Relaxed structures from a DFT study of an O vacancy near the interface of amorphous HfO2 on amorphous Al2O3

They can include metastable forms and reference structures, such as a clean host or a free molecule. Learned potentials proposed many of the starting structures, and made any amorphous part.

A reaction's end (Al52Hf40O157), relaxed in r2SCAN:
249
Lattice="11 0 0 0 11 0 0 0 23.3476" pbc="T T T"
Al 3.313 7.168 0.013
O 0.761 4.522 0.148
Hf 0.052 6.559 0.248
Hf 1.199 9.508 0.332
Hf 4.7 2.303 0.445
O 2.424 0.174 0.529
O 9.677 3.082 0.507
O 3.76 5.459 0.524
O 7.122 7.264 0.625
Hf 8.173 1.849 0.811
Hf 4.515 9.999 0.97
Hf 8.065 8.951 1.09
O 1.75 7.613 1.157
O 10.048 8.229 1.151
O 4.425 7.834 1.323
O 8.599 10.988 1.475
O 7.479 4.972 1.582
O 0.995 1.944 1.677
Hf 5.354 5.825 1.85
O 6.313 9.835 1.8
O 4.402 1.156 2.01
O 5.062 3.764 1.961
O 10.186 5.641 2.01
Hf 0.073 3.773 2.151
O 0.878 9.863 2.344
O 7.052 1.767 2.613
O 3.433 9.938 2.65
Hf 2.343 0.726 2.757
O 1.642 4.414 3.047
Hf 2.884 7.998 3.058
Hf 10.653 8.346 3.146
O 8.432 9.036 3.17
Hf 8.426 5.255 3.324
O 3.894 6.281 3.315
Hf 7.374 10.899 3.375
O 9.539 3.472 3.525
O 6.592 6.457 3.487
Hf 5.28 2.635 3.666
O 1.164 7.184 3.68
O 3.467 1.834 4.135
O 9.4 6.955 4.174
O 7.084 3.966 4.342
O 1.244 0.856 4.442
O 8.954 0.563 4.489
O 4.496 4.229 4.616
Hf 2.591 5.168 4.609
Hf 7.437 7.926 4.725
O 6.34 9.748 4.722
O 3.174 8.526 4.949
O 10.745 9.161 4.97
O 6.442 1.551 5.145
Hf 8.379 2.512 5.056
Hf 10.752 0.105 5.487
O 1.892 3.513 5.566
Hf 5.685 5.552 5.66
O 7.72 6.053 5.772
O 5.731 7.585 5.851
O 1.273 6.055 6.027
Hf 4.607 9.275 6.007
O 4.159 0.259 6.061
Hf 2.614 1.627 6.098
O 10.013 5.059 6.117
Hf 10.467 7.168 6.077
O 10.269 2.081 6.196
O 8.56 8.591 6.219
O 3.775 5.895 6.444
O 1.395 0.019 6.827
O 8.069 3.156 6.921
O 4.336 2.815 7.011
Hf 0.61 4.111 7.003
Hf 5.628 1.228 7.181
O 0.854 8.218 7.292
O 9.868 10.61 7.418
O 7.698 0.798 7.515
O 6.245 5.002 7.535
Hf 8.393 5.093 7.491
Hf 2.477 6.972 7.623
Hf 7.88 9.809 7.579
O 5.844 10.088 7.673
O 1.591 2.419 7.831
O 3.66 8.689 7.819
O 9.571 6.894 7.861
Hf 9.393 1.784 8.093
O 10.053 3.796 8.422
O 1.549 5.279 8.36
Hf 0.618 9.944 8.361
O 3.849 0.774 8.634
Hf 4.881 4.009 8.666
O 5.995 2.326 8.93
O 10.968 0.816 9.37
O 4.166 5.915 9.357
O 8.299 9.174 9.369
Hf 4.264 9.892 9.398
O 8.351 5.459 9.55
Hf 2.235 1.656 9.594
O 3.174 3.519 9.698
O 2.105 10.325 9.75
O 2.075 7.295 9.831
Hf 9.398 7.31 9.864
O 10.921 8.714 9.909
O 8.835 2.183 10.003
Hf 2.183 5.271 10.276
O 5.87 10.876 10.363
Hf 9.588 4.047 10.522
O 0.775 3.835 10.557
O 5.64 3.939 10.796
Hf 5.669 1.829 10.88
Hf 4.65 7.114 10.887
O 10.504 6.057 11.018
Hf 7.263 9.583 11.093
O 3.771 1.469 11.222
O 3.639 8.864 11.154
Hf 10.19 0.842 11.3
Hf 1.5 8.855 11.296
O 8.379 7.859 11.512
O 1.315 1.465 11.557
O 8.215 0.309 11.775
O 3.209 6.03 11.978
O 6.196 6.455 12.019
O 10.19 2.693 12.112
O 8.273 4.413 12.069
Al 6.54 4.69 12.071
O 10.996 10.118 12.095
Al 0.895 3.185 12.209
Al 2.771 1.212 12.701
O 6.483 2.102 12.721
Al 10.747 6.271 12.772
O 1.108 7.458 12.825
Al 7.509 7.316 13.001
O 6.862 9.083 13.032
O 0.659 4.779 13.101
O 2.148 10.474 13.206
Al 8.131 1.336 13.345
O 2.267 2.914 13.346
O 4.278 0.64 13.633
O 9.079 6.329 13.577
Al 2.734 6.638 13.616
O 9.831 0.721 13.682
O 6.591 4.58 13.868
Al 0.358 10.665 13.864
Al 8.384 4.535 13.99
O 3.552 8.212 13.989
Al 5.635 1.556 14.205
O 8.649 2.803 14.311
Al 3.588 10.031 14.256
O 7.029 0.482 14.547
O 4.377 5.869 14.461
Al 1.536 4.099 14.667
Al 6.842 9.719 14.687
O 6.756 7.277 14.752
O 0.878 1.203 14.88
Al 10.24 2.111 14.914
Al 4.899 7.532 15.015
Al 5.384 4.615 15.132
O 1.957 5.854 15.066
O 10.839 9.631 15.208
O 10.848 3.81 15.342
O 5.186 9.497 15.307
O 5.222 2.801 15.405
O 8.235 9.169 15.627
O 8.433 5.193 15.803
O 3.09 10.829 15.772
Al 8.214 7.292 15.895
Al 2.204 1.357 16.031
O 2.416 3.21 15.98
O 9.988 7.071 16.211
O 9.669 1.208 16.329
Al 10.26 5.179 16.435
Al 9.335 10.411 16.353
Al 0.064 8.447 16.5
O 4.301 7.335 16.677
Al 2.297 6.266 16.807
O 5.856 4.895 16.879
Al 4.35 10.309 17.001
Al 5.519 2.395 17.172
O 1.633 7.925 17.15
Al 7.64 4.663 17.333
O 0.745 5.503 17.347
O 5.325 0.719 17.357
O 7.261 2.851 17.365
O 7.361 7.17 17.485
Al 8.53 1.656 17.565
O 10.357 9.688 17.633
O 8.025 10.979 17.605
O 2.5 1.56 17.741
Al 2.545 3.399 17.775
Al 5.614 7.621 17.808
O 9.604 4.385 17.942
O 3.205 5.178 17.901
O 5.522 9.335 18.027
O 2.96 10.079 18.194
O 4.42 3.167 18.417
Al 4.915 4.983 18.458
Al 2.122 8.665 18.684
Al 6.861 10.272 18.686
O 1.178 3.545 18.947
Al 0.172 5.048 19.024
O 9.145 2.059 19.138
O 7.626 5.134 19.07
Al 2.694 0.517 19.244
O 5.327 6.589 19.175
Al 10.699 10.38 19.235
Al 8.012 6.989 19.269
O 0.863 0.641 19.544
O 9.731 6.902 19.507
O 7.649 8.881 19.5
Al 8.831 3.85 19.589
O 0.691 8.998 19.682
O 3.074 7.928 19.937
O 1.126 6.266 19.954
O 6.712 0.445 20.09
Al 1.006 2.31 20.198
O 2.759 1.998 20.288
O 5.365 4.447 20.271
Al 3.986 3.218 20.387
O 9.459 10.789 20.396
Al 8.275 1.29 20.535
O 10.28 4.243 20.546
Al 0.012 7.565 20.459
O 3.793 10.656 20.53
Al 2.699 6.32 20.773
O 7.851 3.056 20.867
Al 5.733 6.105 20.984
O 7.273 6.998 21
O 2.991 4.542 21.116
Al 3.991 8.902 21.137
Al 7.257 8.738 21.21
Al 5.292 0.326 21.257
O 5.081 2.255 21.417
O 5.671 9.392 21.547
Al 6.394 3.504 21.647
O 4.333 6.98 21.716
O 0.488 2.424 21.909
Al 9.546 10.639 22.144
O 0.074 8.101 22.17
O 8.478 1.022 22.313
Al 10.383 3.882 22.351
O 6.399 5.114 22.412
O 1.945 6.36 22.418
O 8.394 9.32 22.441
O 9.447 5.552 22.72
O 3.122 8.979 22.771
Al 2.512 4.576 22.894
O 0.083 10.969 22.891
O 5.175 0.411 23.037
O 2.834 2.813 23.229
Al 1.356 1.564 23.283
O 6.628 2.741 23.303
Al 7.782 5.741 23.332

A reaction's end (Al52H2Hf40O157), relaxed in HSE06:
251
Lattice="11 0 0 0 11 0 0 0 23.3476" pbc="T T T"
Al 3.315 7.167 0.01
O 0.763 4.522 0.147
Hf 0.051 6.557 0.24
Hf 1.196 9.51 0.333
Hf 4.699 2.295 0.436
O 2.413 0.178 0.523
O 9.68 3.073 0.504
O 3.764 5.458 0.518
O 7.148 7.268 0.598
Hf 8.171 1.846 0.799
Hf 4.521 9.996 0.963
O 1.752 7.616 1.146
O 10.058 8.228 1.146
Hf 8.073 8.95 1.076
O 4.426 7.824 1.323
O 8.595 10.99 1.467
O 7.465 4.971 1.56
O 1.001 1.946 1.678
O 6.321 9.83 1.787
Hf 5.343 5.81 1.856
O 4.396 1.145 1.999
O 5.057 3.752 1.959
O 10.179 5.633 1.998
Hf 0.079 3.773 2.148
O 0.872 9.863 2.338
O 7.047 1.759 2.603
O 3.423 9.93 2.623
Hf 2.344 0.719 2.753
Hf 2.886 7.993 3.049
O 1.63 4.415 3.063
Hf 10.652 8.35 3.146
O 8.438 9.033 3.155
Hf 8.428 5.256 3.29
O 3.892 6.274 3.316
Hf 7.391 10.895 3.364
O 9.541 3.48 3.518
O 6.613 6.449 3.472
Hf 5.285 2.625 3.666
O 1.166 7.195 3.672
O 3.476 1.822 4.132
O 9.399 6.949 4.173
O 7.099 3.975 4.34
O 1.255 0.846 4.447
O 8.965 0.576 4.474
O 4.506 4.223 4.612
Hf 2.598 5.158 4.618
Hf 7.445 7.927 4.718
O 6.355 9.753 4.712
O 3.187 8.553 4.926
O 10.747 9.157 4.969
O 6.455 1.563 5.148
Hf 8.388 2.516 5.055
Hf 10.755 0.102 5.49
O 1.897 3.511 5.578
Hf 5.695 5.545 5.65
O 7.716 6.077 5.8
O 5.711 7.576 5.779
O 1.278 6.054 6.029
Hf 4.618 9.277 5.996
O 4.169 0.261 6.073
Hf 2.619 1.624 6.096
O 10.022 5.073 6.146
Hf 10.466 7.175 6.085
O 10.271 2.07 6.197
O 8.563 8.611 6.206
O 3.781 5.895 6.434
O 1.395 0.018 6.831
O 8.09 3.149 6.928
O 4.347 2.801 7.02
Hf 0.621 4.111 7.017
Hf 5.638 1.219 7.191
O 0.863 8.215 7.297
O 9.876 10.605 7.415
O 7.705 0.775 7.53
O 6.248 4.973 7.518
Hf 8.403 5.096 7.497
Hf 2.486 6.973 7.616
Hf 7.888 9.784 7.613
O 5.848 10.087 7.679
O 1.601 2.413 7.835
O 3.679 8.678 7.807
O 9.569 6.919 7.872
H 6.875 7.516 7.889
Hf 9.398 1.778 8.093
O 10.064 3.791 8.43
O 1.565 5.284 8.363
Hf 0.618 9.944 8.365
H 6.558 7.757 8.547
O 3.868 0.77 8.658
Hf 4.898 3.995 8.668
O 6.004 2.314 8.946
O 10.983 0.802 9.374
O 4.199 5.888 9.377
O 8.367 9.249 9.426
Hf 4.27 9.887 9.398
O 8.37 5.463 9.55
Hf 2.242 1.643 9.6
O 3.188 3.503 9.694
O 2.115 10.318 9.746
O 2.14 7.286 9.836
Hf 9.404 7.323 9.878
O 10.96 8.689 9.917
O 8.875 2.176 10.01
Hf 2.223 5.258 10.27
O 5.855 10.87 10.405
Hf 9.601 4.055 10.528
O 0.789 3.861 10.578
O 5.644 3.928 10.808
Hf 5.644 1.829 10.892
Hf 4.634 7.12 10.898
O 10.486 6.065 11.035
Hf 7.271 9.605 11.124
O 3.75 1.472 11.241
O 3.648 8.878 11.169
Hf 10.201 0.856 11.306
Hf 1.512 8.858 11.307
O 8.364 7.861 11.516
O 1.309 1.474 11.562
O 8.229 0.312 11.785
O 3.207 6.021 11.991
O 6.189 6.456 12.018
O 10.195 2.708 12.115
O 8.271 4.415 12.069
Al 6.543 4.695 12.07
O 0.007 10.122 12.099
Al 0.894 3.197 12.222
Al 2.757 1.217 12.719
O 6.478 2.087 12.725
Al 10.746 6.271 12.782
O 1.109 7.454 12.828
Al 7.502 7.31 13.004
O 6.861 9.078 13.043
O 0.651 4.782 13.123
O 2.145 10.481 13.22
Al 8.128 1.336 13.35
O 2.251 2.913 13.361
O 4.267 0.649 13.649
O 9.074 6.328 13.583
Al 2.732 6.633 13.626
O 9.838 0.733 13.676
O 6.592 4.586 13.864
Al 0.354 10.668 13.87
Al 8.382 4.536 13.986
O 3.545 8.212 13.999
Al 5.634 1.55 14.213
O 8.646 2.804 14.307
Al 3.583 10.034 14.268
O 7.028 0.474 14.546
O 4.378 5.875 14.468
Al 1.523 4.094 14.681
Al 6.838 9.712 14.696
O 6.753 7.282 14.757
O 0.87 1.199 14.895
Al 10.235 2.11 14.916
Al 4.893 7.535 15.023
Al 5.388 4.621 15.13
O 1.958 5.847 15.075
O 10.826 9.633 15.21
O 5.179 9.501 15.305
O 5.226 2.81 15.398
O 10.838 3.806 15.353
O 8.23 9.166 15.635
O 8.429 5.194 15.806
O 3.083 10.827 15.781
Al 8.211 7.288 15.896
Al 2.198 1.354 16.037
O 2.407 3.203 15.988
O 9.983 7.072 16.211
O 9.648 1.204 16.32
Al 10.248 5.177 16.441
Al 9.331 10.409 16.352
Al 0.056 8.45 16.501
O 4.314 7.34 16.684
Al 2.275 6.258 16.812
O 5.851 4.889 16.88
Al 4.35 10.317 17.004
Al 5.513 2.408 17.164
O 1.625 7.922 17.151
O 5.314 0.734 17.337
Al 7.633 4.666 17.337
O 7.254 2.854 17.365
O 0.729 5.501 17.353
O 7.363 7.16 17.489
Al 8.515 1.653 17.56
O 10.359 9.697 17.631
O 8.021 10.975 17.606
O 2.489 1.556 17.745
Al 2.54 3.394 17.78
Al 5.622 7.626 17.81
O 9.597 4.383 17.946
O 3.193 5.179 17.895
O 5.53 9.343 18.021
O 2.962 10.076 18.198
O 4.409 3.173 18.409
Al 4.902 4.988 18.448
Al 2.119 8.664 18.683
Al 6.872 10.261 18.692
O 1.175 3.546 18.951
Al 0.163 5.045 19.03
O 9.136 2.054 19.129
O 7.624 5.129 19.073
Al 2.691 0.515 19.244
O 5.323 6.588 19.17
Al 10.7 10.382 19.233
Al 8.014 6.977 19.271
O 9.732 6.886 19.513
O 7.651 8.87 19.498
O 0.864 0.638 19.553
Al 8.827 3.841 19.584
O 0.682 8.992 19.673
O 3.062 7.93 19.943
O 1.124 6.26 19.957
O 6.71 0.435 20.089
Al 1.01 2.311 20.2
O 2.761 1.999 20.28
O 5.356 4.446 20.259
Al 3.982 3.223 20.382
O 9.457 10.79 20.386
Al 8.27 1.286 20.524
O 10.275 4.224 20.545
Al 0.013 7.559 20.454
O 3.789 10.654 20.529
Al 2.697 6.32 20.776
O 7.841 3.045 20.852
Al 5.73 6.101 20.972
O 7.267 6.997 20.993
O 2.991 4.544 21.116
Al 3.987 8.901 21.136
Al 5.288 0.32 21.248
Al 7.253 8.734 21.205
O 5.075 2.256 21.41
O 5.668 9.389 21.534
Al 6.391 3.499 21.634
O 4.33 6.977 21.707
O 0.496 2.423 21.91
Al 9.544 10.642 22.131
O 0.073 8.087 22.163
O 8.481 1.025 22.302
Al 10.386 3.876 22.353
O 6.404 5.108 22.389
O 1.947 6.356 22.42
O 8.392 9.326 22.427
O 9.45 5.541 22.716
O 3.13 8.98 22.774
Al 2.514 4.578 22.89
O 0.076 10.957 22.884
O 5.167 0.408 23.024
O 2.837 2.818 23.227
Al 1.36 1.574 23.286
O 6.623 2.734 23.291
Al 7.781 5.738 23.314

A reaction's end (Al52H2Hf40O157), relaxed in HSE06:
251
Lattice="11 0 0 0 11 0 0 0 23.3476" pbc="T T T"
Al 3.311 7.171 0.007
O 0.757 4.529 0.145
Hf 0.046 6.562 0.243
Hf 1.19 9.514 0.334
Hf 4.692 2.308 0.435
O 2.407 0.185 0.518
O 9.673 3.079 0.504
O 3.758 5.462 0.517
O 7.141 7.273 0.607
Hf 8.166 1.849 0.806
Hf 4.514 10.001 0.953
O 1.748 7.62 1.147
Hf 8.069 8.953 1.077
O 10.053 8.235 1.152
O 4.421 7.826 1.322
O 8.585 10.992 1.476
O 7.458 4.985 1.58
O 0.993 1.953 1.674
O 6.31 9.831 1.79
Hf 5.338 5.816 1.856
O 4.386 1.158 1.997
O 5.049 3.759 1.959
O 10.173 5.644 2.005
Hf 0.065 3.781 2.147
O 0.866 9.87 2.34
O 7.043 1.758 2.62
O 3.414 9.934 2.608
Hf 2.331 0.719 2.746
Hf 2.89 7.998 3.046
O 1.621 4.422 3.05
Hf 10.65 8.348 3.153
O 8.423 9.033 3.161
Hf 8.417 5.264 3.317
O 3.89 6.276 3.321
Hf 7.373 10.886 3.365
O 9.527 3.486 3.523
O 6.585 6.462 3.489
Hf 5.268 2.624 3.664
O 1.172 7.203 3.678
O 3.469 1.8 4.14
O 9.398 6.96 4.18
O 7.077 3.974 4.332
O 1.228 0.858 4.432
O 8.933 0.568 4.492
O 4.485 4.215 4.611
Hf 2.58 5.16 4.615
Hf 7.437 7.929 4.733
O 6.347 9.759 4.744
O 3.209 8.574 4.916
O 10.737 9.161 4.974
Hf 8.362 2.515 5.05
O 6.42 1.581 5.17
Hf 10.742 0.109 5.484
O 1.879 3.506 5.561
Hf 5.681 5.553 5.628
O 7.709 6.061 5.768
O 5.732 7.589 5.856
O 1.263 6.045 6.028
Hf 4.61 9.268 6.032
O 4.156 0.261 6.118
Hf 2.595 1.623 6.089
O 9.995 5.078 6.146
Hf 10.458 7.177 6.101
O 10.254 2.074 6.188
O 8.555 8.61 6.217
O 3.762 5.896 6.415
O 1.373 0.016 6.814
O 8.074 3.149 6.919
O 4.308 2.822 7.038
Hf 0.582 4.094 6.996
Hf 5.611 1.261 7.202
O 0.853 8.206 7.308
O 9.852 10.623 7.433
O 7.671 0.804 7.55
O 6.226 4.953 7.477
Hf 8.374 5.094 7.495
Hf 7.876 9.819 7.584
Hf 2.47 6.913 7.653
O 5.831 10.087 7.733
O 1.583 2.41 7.817
O 9.521 6.925 7.868
O 3.672 8.652 7.853
Hf 9.382 1.784 8.094
O 10.039 3.765 8.418
O 1.436 5.275 8.369
Hf 0.609 9.936 8.359
O 3.838 0.788 8.686
Hf 4.83 4.069 8.656
O 5.957 2.372 8.959
O 3.875 5.904 9.233
O 0.002 0.826 9.369
O 8.222 9.165 9.378
Hf 4.243 9.938 9.384
O 8.403 5.427 9.548
Hf 2.197 1.698 9.614
H 6.105 6.592 9.596
O 3.145 3.518 9.706
O 2.104 10.304 9.738
O 1.901 7.296 9.858
Hf 9.368 7.307 9.876
O 10.849 8.771 9.912
O 8.863 2.147 10.018
H 5.809 8.558 10.099
Hf 2.097 5.293 10.296
Hf 9.589 4.019 10.525
O 5.838 10.885 10.47
O 0.758 3.766 10.557
O 5.572 4.006 10.844
Hf 4.74 7.004 10.783
Hf 5.593 1.889 10.885
O 10.508 6.048 11.017
O 3.68 8.79 11.028
O 3.722 1.487 11.246
Hf 7.313 9.679 11.16
Hf 10.261 0.826 11.304
Hf 1.514 8.807 11.252
O 8.377 7.902 11.536
O 1.304 1.448 11.59
O 8.296 0.275 11.797
O 3.255 5.974 11.926
O 10.18 2.673 12.137
O 8.269 4.414 12.067
Al 6.545 4.737 12.083
O 6.192 6.492 12.117
O 0.032 10.104 12.119
Al 0.882 3.169 12.232
Al 2.766 1.208 12.739
O 6.515 2.071 12.689
Al 10.763 6.265 12.769
O 1.146 7.426 12.801
Al 7.523 7.334 13.021
O 6.843 9.103 13.039
O 0.674 4.773 13.084
O 2.173 10.489 13.245
Al 8.171 1.349 13.351
O 2.253 2.903 13.364
O 4.3 0.65 13.636
O 9.098 6.325 13.574
Al 2.79 6.618 13.572
O 9.854 0.718 13.707
O 6.606 4.56 13.875
Al 0.381 10.658 13.88
Al 8.395 4.537 13.988
O 3.581 8.212 13.97
Al 5.666 1.558 14.19
O 8.667 2.808 14.32
Al 3.614 10.035 14.271
O 7.054 0.486 14.539
O 4.405 5.865 14.45
Al 1.547 4.101 14.67
Al 6.85 9.726 14.702
O 6.781 7.302 14.765
O 0.89 1.199 14.904
Al 10.259 2.11 14.926
O 1.991 5.851 15.041
Al 4.915 7.531 15.002
Al 5.399 4.608 15.133
O 10.851 9.631 15.222
O 10.859 3.818 15.336
O 5.195 9.506 15.311
O 5.243 2.79 15.404
O 8.25 9.181 15.63
O 8.447 5.198 15.807
O 3.123 10.851 15.782
Al 8.226 7.306 15.91
Al 2.22 1.365 16.037
O 2.428 3.211 15.982
O 9.994 7.078 16.219
O 9.68 1.216 16.34
Al 10.267 5.184 16.434
Al 9.354 10.42 16.354
Al 0.071 8.451 16.512
O 4.317 7.329 16.661
Al 2.311 6.268 16.785
O 5.865 4.891 16.876
Al 4.359 10.325 17.016
Al 5.533 2.397 17.174
O 1.642 7.924 17.151
Al 7.646 4.67 17.332
O 0.758 5.504 17.332
O 5.352 0.72 17.396
O 7.271 2.859 17.364
O 7.365 7.172 17.488
Al 8.534 1.66 17.567
O 10.37 9.699 17.638
O 8.034 10.985 17.604
O 2.514 1.567 17.744
Al 2.558 3.405 17.774
Al 5.618 7.622 17.799
O 9.623 4.398 17.948
O 3.212 5.181 17.885
O 5.522 9.334 18.02
O 2.961 10.085 18.196
O 4.428 3.175 18.41
Al 4.918 4.987 18.448
Al 2.122 8.67 18.685
Al 6.851 10.292 18.674
O 1.193 3.551 18.945
Al 0.185 5.047 19.013
O 9.142 2.07 19.138
O 7.636 5.139 19.066
Al 2.697 0.524 19.245
O 5.324 6.59 19.164
Al 10.706 10.39 19.238
Al 8.01 7 19.268
O 0.869 0.651 19.545
O 9.725 6.921 19.516
O 7.637 8.897 19.491
Al 8.839 3.859 19.588
O 0.693 9.004 19.682
O 1.127 6.273 19.946
O 3.07 7.937 19.941
O 6.712 0.451 20.093
Al 1.016 2.321 20.198
O 2.767 2.006 20.285
O 5.365 4.454 20.264
Al 3.988 3.231 20.385
O 9.463 10.804 20.391
Al 8.273 1.298 20.53
O 10.291 4.241 20.543
Al 0.014 7.57 20.456
O 3.795 10.662 20.527
Al 2.698 6.328 20.772
O 7.856 3.064 20.866
Al 5.731 6.111 20.974
O 7.261 7.014 20.985
O 2.993 4.553 21.112
Al 3.989 8.909 21.136
Al 7.249 8.753 21.197
Al 5.291 0.332 21.251
O 5.08 2.269 21.417
O 5.666 9.401 21.548
Al 6.399 3.51 21.641
O 4.329 6.984 21.708
O 0.491 2.428 21.907
Al 9.54 10.648 22.134
O 0.071 8.094 22.168
O 8.474 1.029 22.309
Al 10.381 3.883 22.35
O 6.407 5.121 22.396
O 1.943 6.362 22.415
O 8.388 9.331 22.429
O 9.444 5.545 22.72
O 3.126 8.985 22.773
Al 2.508 4.585 22.886
O 0.07 10.964 22.89
O 5.166 0.421 23.028
O 2.83 2.825 23.223
Al 1.353 1.58 23.284
O 6.623 2.746 23.301
Al 7.78 5.742 23.331

A reaction's end (Al52Hf40O157), relaxed in HSE06:
249
Lattice="11 0 0 0 11 0 0 0 23.3476" pbc="T T T"
Al 3.31 7.172 0.01
O 0.758 4.527 0.149
Hf 0.043 6.561 0.246
Hf 1.191 9.516 0.329
Hf 4.696 2.299 0.435
O 2.409 0.184 0.519
O 9.674 3.075 0.505
O 3.759 5.463 0.519
O 7.134 7.271 0.604
Hf 8.167 1.845 0.799
Hf 4.512 10.003 0.965
O 1.743 7.622 1.147
O 10.042 8.228 1.148
Hf 8.061 8.953 1.077
O 4.417 7.83 1.326
O 8.588 10.99 1.471
O 7.454 4.983 1.577
O 0.998 1.954 1.677
O 6.311 9.834 1.792
Hf 5.335 5.815 1.859
O 4.389 1.145 1.995
O 5.049 3.754 1.96
O 10.168 5.633 2.001
Hf 0.07 3.78 2.152
O 0.858 9.878 2.331
O 7.04 1.759 2.6
O 3.408 9.933 2.624
Hf 2.342 0.728 2.749
Hf 2.876 7.995 3.049
O 1.619 4.424 3.069
Hf 10.639 8.372 3.144
O 8.427 9.037 3.159
Hf 8.418 5.258 3.311
O 3.877 6.271 3.309
Hf 7.38 10.897 3.367
O 9.533 3.482 3.523
O 6.587 6.455 3.49
Hf 5.288 2.633 3.668
O 1.149 7.219 3.675
O 3.479 1.825 4.133
O 9.395 6.959 4.169
O 7.087 3.962 4.333
O 1.254 0.855 4.443
O 8.958 0.575 4.478
O 4.508 4.23 4.618
Hf 2.603 5.154 4.621
Hf 7.443 7.924 4.724
O 6.352 9.745 4.719
O 3.204 8.536 4.927
O 10.73 9.171 4.971
O 6.452 1.554 5.145
Hf 8.382 2.514 5.056
Hf 10.755 0.113 5.486
O 1.901 3.507 5.578
Hf 5.694 5.553 5.666
O 7.726 6.046 5.77
O 5.747 7.585 5.855
O 1.279 6.054 6.024
Hf 4.621 9.272 6.006
O 4.168 0.257 6.078
Hf 2.62 1.621 6.092
O 10.028 5.066 6.135
Hf 10.467 7.169 6.074
O 10.27 2.076 6.196
O 8.559 8.588 6.222
O 3.78 5.906 6.433
O 1.392 0.019 6.822
O 8.086 3.155 6.924
O 4.353 2.809 7.024
Hf 0.622 4.105 7.013
Hf 5.632 1.224 7.196
O 0.853 8.218 7.286
O 9.869 10.614 7.415
O 7.701 0.796 7.53
O 6.254 4.997 7.535
Hf 8.407 5.094 7.492
Hf 2.471 6.976 7.613
Hf 7.889 9.807 7.582
O 5.854 10.079 7.676
O 1.604 2.407 7.833
O 3.668 8.681 7.812
O 9.57 6.898 7.862
Hf 9.399 1.785 8.096
O 1.587 5.264 8.349
O 10.066 3.793 8.427
Hf 0.618 9.948 8.359
O 3.872 0.765 8.658
Hf 4.901 4.005 8.678
O 6.004 2.321 8.946
O 10.977 0.802 9.371
O 4.193 5.903 9.387
O 8.293 9.163 9.371
Hf 4.271 9.877 9.398
O 8.366 5.456 9.548
Hf 2.251 1.648 9.6
O 3.193 3.507 9.698
O 2.112 10.314 9.741
O 2.067 7.279 9.811
Hf 9.395 7.308 9.867
O 10.924 8.712 9.905
O 8.87 2.179 10.01
Hf 2.217 5.269 10.269
O 5.864 10.867 10.386
Hf 9.604 4.051 10.53
O 0.793 3.858 10.573
O 5.649 3.929 10.81
Hf 5.655 1.822 10.889
Hf 4.673 7.111 10.907
O 10.488 6.06 11.031
O 3.631 8.846 11.142
Hf 7.264 9.579 11.102
O 3.762 1.468 11.238
Hf 10.205 0.848 11.308
Hf 1.498 8.839 11.284
O 8.385 7.863 11.519
O 1.319 1.472 11.556
O 8.23 0.3 11.775
O 3.211 6.04 11.98
O 6.215 6.444 12.026
O 10.204 2.702 12.111
O 8.281 4.407 12.074
Al 6.554 4.68 12.078
O 0.017 10.119 12.098
Al 0.903 3.192 12.216
Al 2.766 1.215 12.716
O 6.486 2.09 12.722
Al 10.749 6.266 12.778
O 1.108 7.452 12.823
Al 7.52 7.31 13.006
O 6.87 9.075 13.036
O 0.662 4.78 13.114
O 2.152 10.49 13.229
Al 8.134 1.328 13.343
O 2.258 2.909 13.36
O 4.28 0.647 13.643
O 9.082 6.322 13.584
Al 2.734 6.64 13.62
O 9.844 0.729 13.67
O 6.598 4.577 13.871
Al 0.363 10.666 13.87
Al 8.389 4.531 13.992
O 3.55 8.215 13.996
Al 5.643 1.552 14.21
O 8.651 2.798 14.304
Al 3.591 10.038 14.269
O 7.034 0.472 14.541
O 4.384 5.874 14.461
Al 1.527 4.097 14.677
Al 6.842 9.709 14.688
O 6.76 7.283 14.756
O 0.87 1.201 14.898
Al 10.238 2.109 14.914
Al 4.898 7.535 15.019
Al 5.389 4.619 15.13
O 1.962 5.851 15.07
O 10.83 9.633 15.21
O 10.838 3.81 15.346
O 5.185 9.5 15.303
O 5.227 2.805 15.401
O 8.233 9.168 15.634
O 8.432 5.192 15.808
O 3.095 10.838 15.782
Al 8.212 7.293 15.9
Al 2.201 1.36 16.037
O 2.408 3.208 15.987
O 9.983 7.073 16.214
O 9.65 1.206 16.32
Al 10.25 5.179 16.441
Al 9.332 10.411 16.352
Al 0.057 8.451 16.502
O 4.313 7.337 16.678
Al 2.279 6.262 16.809
O 5.851 4.889 16.879
Al 4.351 10.321 17.008
Al 5.515 2.407 17.169
O 1.626 7.924 17.152
Al 7.634 4.667 17.337
O 5.322 0.732 17.355
O 7.256 2.856 17.365
O 0.733 5.503 17.351
O 7.36 7.162 17.489
Al 8.518 1.655 17.56
O 10.36 9.699 17.631
O 8.022 10.978 17.606
O 2.491 1.562 17.744
Al 2.54 3.399 17.779
Al 5.618 7.625 17.808
O 9.6 4.387 17.947
O 3.195 5.18 17.895
O 5.525 9.341 18.021
O 2.959 10.081 18.197
O 4.411 3.175 18.411
Al 4.903 4.989 18.449
Al 2.116 8.668 18.684
Al 6.864 10.27 18.687
O 1.175 3.549 18.951
Al 0.163 5.049 19.029
O 9.135 2.058 19.13
O 7.623 5.131 19.072
Al 2.689 0.52 19.244
O 5.319 6.59 19.169
Al 10.698 10.386 19.233
Al 8.011 6.982 19.27
O 9.728 6.893 19.514
O 7.646 8.877 19.494
O 0.862 0.643 19.551
Al 8.826 3.846 19.585
O 0.681 8.997 19.676
O 3.06 7.934 19.942
O 1.122 6.265 19.956
O 6.707 0.44 20.089
Al 1.008 2.315 20.2
O 2.758 2.003 20.282
O 5.355 4.45 20.263
Al 3.98 3.227 20.385
O 9.454 10.793 20.386
Al 8.267 1.289 20.524
O 10.274 4.231 20.547
Al 0.009 7.564 20.456
O 3.786 10.658 20.529
Al 2.694 6.325 20.776
O 7.84 3.049 20.854
Al 5.727 6.105 20.975
O 7.262 7.002 20.99
O 2.988 4.549 21.116
Al 3.984 8.905 21.136
Al 5.286 0.323 21.248
Al 7.248 8.74 21.201
O 5.073 2.261 21.414
O 5.664 9.393 21.533
Al 6.39 3.504 21.636
O 4.326 6.982 21.709
O 0.493 2.428 21.911
Al 9.539 10.642 22.131
O 0.067 8.092 22.166
O 8.475 1.025 22.302
Al 10.38 3.881 22.355
O 6.403 5.113 22.393
O 1.942 6.361 22.42
O 8.384 9.328 22.428
O 9.442 5.544 22.721
O 3.126 8.985 22.774
Al 2.509 4.584 22.89
O 0.07 10.961 22.883
O 5.166 0.41 23.025
O 2.834 2.824 23.227
Al 1.357 1.582 23.286
O 6.621 2.74 23.294
Al 7.775 5.74 23.327
